Relaxed surfaces of TiZnPt2 (P4/mmm)

Miller indices refer to the conventional cell with roughly a = 4.0 Å, c = 3.6 Å. A slab's termination, or an adsorbate's site, needn't be the most stable one. Unless it was free, the lattice is the bulk crystal's, which may come from another functional.

A (111) slab (12 Pt, 6 Ti and 6 Zn atoms), relaxed in r2SCAN:
24
Lattice="5.4605 0 0 -2.5113 4.8488 0 0 0 25.9619" pbc="T T F"
Zn 4.503 0.583 7.318
Ti 0.583 2.966 7.27
Pt 1.785 0.548 7.495
Pt 3.284 3.012 7.495
Pt -0.16 1.788 9.582
Ti 2.579 1.753 9.583
Pt 1.288 4.168 9.582
Zn -1.407 4.177 9.692
Ti 5.054 0.247 11.794
Zn 1.073 2.668 11.84
Pt 2.354 0.227 11.905
Pt 3.831 2.654 11.905
Pt 0.756 1.199 14.058
Zn 3.514 1.184 14.123
Pt 2.233 3.626 14.058
Ti -0.467 3.606 14.169
Zn -1.978 4.524 16.271
Pt -0.713 2.064 16.381
Ti 2.008 2.1 16.38
Pt 0.788 4.533 16.381
Pt 1.303 0.841 18.468
Pt 2.802 3.305 18.468
Zn 0.084 3.27 18.645
Ti 4.004 0.886 18.693

A (212) slab (36 Pt, 18 Ti and 18 Zn atoms), relaxed in r2SCAN:
72
Lattice="5.4605 0 0 -0.4379 16.9497 0 0 0 27.5867" pbc="T T F"
Ti 4.314 16.518 7.543
Pt 1.569 16.521 7.733
Zn 0.455 14.194 8.024
Pt 3.206 14.231 8.28
Ti 1.967 11.9 8.67
Pt 4.729 11.99 8.89
Zn 1.098 1.445 9.224
Zn 3.566 9.68 9.329
Pt 3.863 1.266 9.376
Pt 0.836 9.696 9.518
Ti 5.06 7.398 9.906
Pt -0.361 15.931 10.006
Ti 2.349 16.001 9.972
Pt 2.352 7.47 10.138
Zn 1.228 5.161 10.504
Pt 1.229 13.609 10.601
Pt 3.94 5.17 10.711
Zn 3.904 13.667 10.712
Ti 2.767 2.886 11.024
Pt 0.074 2.891 11.16
Ti -0.046 11.352 11.258
Pt 2.701 11.359 11.261
Pt 1.593 0.548 11.896
Zn 4.363 0.552 11.86
Pt 4.226 9.044 11.905
Zn 1.465 9.081 11.995
Ti 2.969 6.711 12.506
Pt 0.254 6.767 12.477
Ti -0.008 15.138 12.473
Pt 2.661 15.179 12.54
Pt 1.662 4.394 13.097
Zn 4.395 4.385 13.157
Zn 1.475 12.813 13.167
Pt 4.175 12.846 13.232
Ti 0.425 2.101 13.722
Pt 3.178 2.072 13.67
Pt 0.207 10.508 13.916
Ti 2.96 10.478 13.863
Zn 4.451 8.195 14.428
Zn 1.473 16.716 14.418
Pt 4.233 16.683 14.354
Pt 1.724 8.185 14.489
Pt 0.287 14.35 15.045
Pt 3.131 5.812 15.11
Ti 0.417 5.868 15.08
Ti 2.955 14.391 15.113
Zn 1.92 3.498 15.591
Pt 4.62 3.535 15.681
Pt 1.793 12.031 15.689
Zn 4.483 12.027 15.726
Pt 0.685 1.22 16.325
Ti 3.432 1.227 16.328
Pt 3.312 9.688 16.426
Ti 0.619 9.693 16.562
Pt 4.907 7.41 16.874
Zn 4.505 15.862 16.875
Pt 1.719 15.919 16.985
Zn 2.159 7.418 17.082
Pt 1.035 5.11 17.448
Ti 0.598 13.527 17.614
Pt 3.31 13.597 17.58
Ti 3.787 5.182 17.681
Pt 2.552 2.884 18.068
Pt 4.983 11.312 18.21
Zn 5.281 2.9 18.256
Zn 2.289 11.134 18.362
Pt 4.118 0.59 18.695
Ti 1.42 0.68 18.916
Pt -0.256 15.299 19.306
Zn 2.495 15.335 19.561
Pt 1.379 13.008 19.853
Ti 4.094 13.011 20.043

A (101) slab (16 Pt, 8 Ti and 8 Zn atoms), relaxed in r2SCAN:
32
Lattice="5.4605 0 0 0 8.026 0 0 0 25.5859" pbc="T T F"
Ti 2.491 0 7.55
Pt 5.198 0 7.748
Zn 4.161 2.136 8.653
Zn 4.161 5.89 8.653
Pt 1.455 2.009 8.878
Pt 1.455 6.017 8.878
Ti 0.309 4.013 9.982
Ti 0.413 0 10.09
Pt 3.16 0 10.136
Pt 3.076 4.013 10.072
Zn 1.89 2.011 11.466
Pt 4.607 2.015 11.487
Zn 1.89 6.015 11.466
Pt 4.607 6.011 11.487
Pt 0.632 0 12.829
Ti 3.373 0 12.812
Pt 0.679 4.013 12.758
Ti 3.399 4.013 12.774
Pt 2.165 1.998 14.099
Zn 4.882 2.002 14.12
Pt 2.165 6.028 14.099
Zn 4.882 6.024 14.12
Pt 3.696 0 15.514
Ti 0.899 4.013 15.496
Pt 3.612 4.013 15.45
Ti 1.003 0 15.604
Pt 5.317 2.004 16.709
Pt 5.317 6.022 16.709
Zn 2.611 1.877 16.933
Zn 2.611 6.149 16.933
Pt 1.574 4.013 17.838
Ti 4.281 4.013 18.036
